Relaxed structures: Au2Sn3

Films of Au2Sn3 with (0001) faces were cut to different thicknesses. Each has the bulk's composition, and bare surfaces. The in-plane lattice was held at the bulk's, and all atoms relaxed.

Au2Sn3 (P63/mmc), relaxed in PBEsol (our DFT code):
{"group": "P6_3/mmc", "cell": {"a": 4.586, "c": 13.098}, "sites": [["Au", "4f", "1/3", "2/3", 0.1419], ["Sn", "2b", 0, 0, 0.25], ["Sn", "4f", "1/3", "2/3", 0.575]]}

Au2Sn3 (P63/mmc), relaxed in SG4 (VASP):
{"group": "P6_3/mmc", "cell": {"a": 4.579, "c": 13.043}, "sites": [["Au", "4f", "1/3", "2/3", 0.1421], ["Sn", "2b", 0, 0, 0.25], ["Sn", "4f", "1/3", "2/3", 0.5753]]}

The (0001) surface of Au2Sn3 (P63/mmc), 6.6 Å film, relaxed in r2SCAN (our DFT code):
5
Lattice="4.6066 0 0 -2.3033 3.9894 0 0 0 17.5666" pbc="T T F"
Sn 2.303 1.33 6.505
Au 0 2.66 7.271
Sn 0 0 8.783
Au 0 2.66 10.296
Sn 2.303 1.33 11.062

The (0001) surface of Au2Sn3 (P63/mmc), 6.6 Å film, relaxed in PBEsol (our DFT code):
5
Lattice="4.5862 0 0 -2.2931 3.9717 0 0 0 17.5666" pbc="T T F"
Sn 2.293 1.324 6.599
Au 0 2.648 7.296
Sn 0 0 8.783
Au 0 2.648 10.27
Sn 2.293 1.324 10.968

The (0001) surface of Au2Sn3 (P63/mmc), 6.6 Å film, relaxed in SG4 (VASP):
5
Lattice="4.5786 0 0 -2.2893 3.9652 0 0 0 17.5666" pbc="T T F"
Sn 2.289 1.322 6.625
Au 0 2.643 7.3
Sn 0 0 8.783
Au 0 2.643 10.266
Sn 2.289 1.322 10.942

The (0001) surface of Au2Sn3 (P63/mmc), 13.1 Å film, relaxed in r2SCAN (our DFT code):
10
Lattice="4.6066 0 0 -2.3033 3.9894 0 0 0 24.1287" pbc="T T F"
Sn 2.303 1.33 6.374
Au 0 2.66 7.353
Sn 0 0 8.549
Au 0 2.66 10.292
Sn 2.303 1.33 10.999
Sn 0 2.66 13.129
Au 2.303 1.33 13.836
Sn 0 0 15.58
Au 2.303 1.33 16.776
Sn 0 2.66 17.754

The (0001) surface of Au2Sn3 (P63/mmc), 13.1 Å film, relaxed in PBEsol (our DFT code):
10
Lattice="4.5862 0 0 -2.2931 3.9717 0 0 0 24.1287" pbc="T T F"
Sn 2.293 1.324 6.481
Au 0 2.648 7.396
Sn 0 0 8.651
Au 0 2.648 10.288
Sn 2.293 1.324 11.008
Sn 0 2.648 13.121
Au 2.293 1.324 13.84
Sn 0 0 15.478
Au 2.293 1.324 16.733
Sn 0 2.648 17.648

The (0001) surface of Au2Sn3 (P63/mmc), 13.1 Å film, relaxed in SG4 (VASP):
10
Lattice="4.5786 0 0 -2.2893 3.9652 0 0 0 24.1287" pbc="T T F"
Sn 2.289 1.322 6.517
Au 0 2.643 7.406
Sn 0 0 8.677
Au 0 2.643 10.286
Sn 2.289 1.322 11.015
Sn 0 2.643 13.114
Au 2.289 1.322 13.843
Sn 0 0 15.452
Au 2.289 1.322 16.723
Sn 0 2.643 17.612

The (0001) surface of Au2Sn3 (P63/mmc), 19.7 Å film, relaxed in r2SCAN (our DFT code):
15
Lattice="4.6066 0 0 -2.3033 3.9894 0 0 0 30.6909" pbc="T T F"
Sn 2.303 1.33 6.269
Au 0 2.66 7.336
Sn 0 0 8.441
Au 0 2.66 10.252
Sn 2.303 1.33 11.003
Sn 0 2.66 13.056
Au 2.303 1.33 13.895
Sn 0 0 15.345
Au 2.303 1.33 16.796
Sn 0 2.66 17.635
Sn 2.303 1.33 19.688
Au 0 2.66 20.439
Sn 0 0 22.25
Au 0 2.66 23.355
Sn 2.303 1.33 24.422

The (0001) surface of Au2Sn3 (P63/mmc), 19.7 Å film, relaxed in PBEsol (our DFT code):
15
Lattice="4.5862 0 0 -2.2931 3.9717 0 0 0 30.6909" pbc="T T F"
Sn 2.293 1.324 6.411
Au 0 2.648 7.407
Sn 0 0 8.582
Au 0 2.648 10.277
Sn 2.293 1.324 11.046
Sn 0 2.648 13.079
Au 2.293 1.324 13.918
Sn 0 0 15.345
Au 2.293 1.324 16.773
Sn 0 2.648 17.612
Sn 2.293 1.324 19.645
Au 0 2.648 20.414
Sn 0 0 22.109
Au 0 2.648 23.284
Sn 2.293 1.324 24.28

The (0001) surface of Au2Sn3 (P63/mmc), 19.7 Å film, relaxed in SG4 (VASP):
15
Lattice="4.5786 0 0 -2.2893 3.9652 0 0 0 30.6909" pbc="T T F"
Sn 2.289 1.322 6.458
Au 0 2.643 7.429
Sn 0 0 8.627
Au 0 2.643 10.283
Sn 2.289 1.322 11.06
Sn 0 2.643 13.084
Au 2.289 1.322 13.926
Sn 0 0 15.345
Au 2.289 1.322 16.765
Sn 0 2.643 17.607
Sn 2.289 1.322 19.631
Au 0 2.643 20.408
Sn 0 0 22.064
Au 0 2.643 23.262
Sn 2.289 1.322 24.233
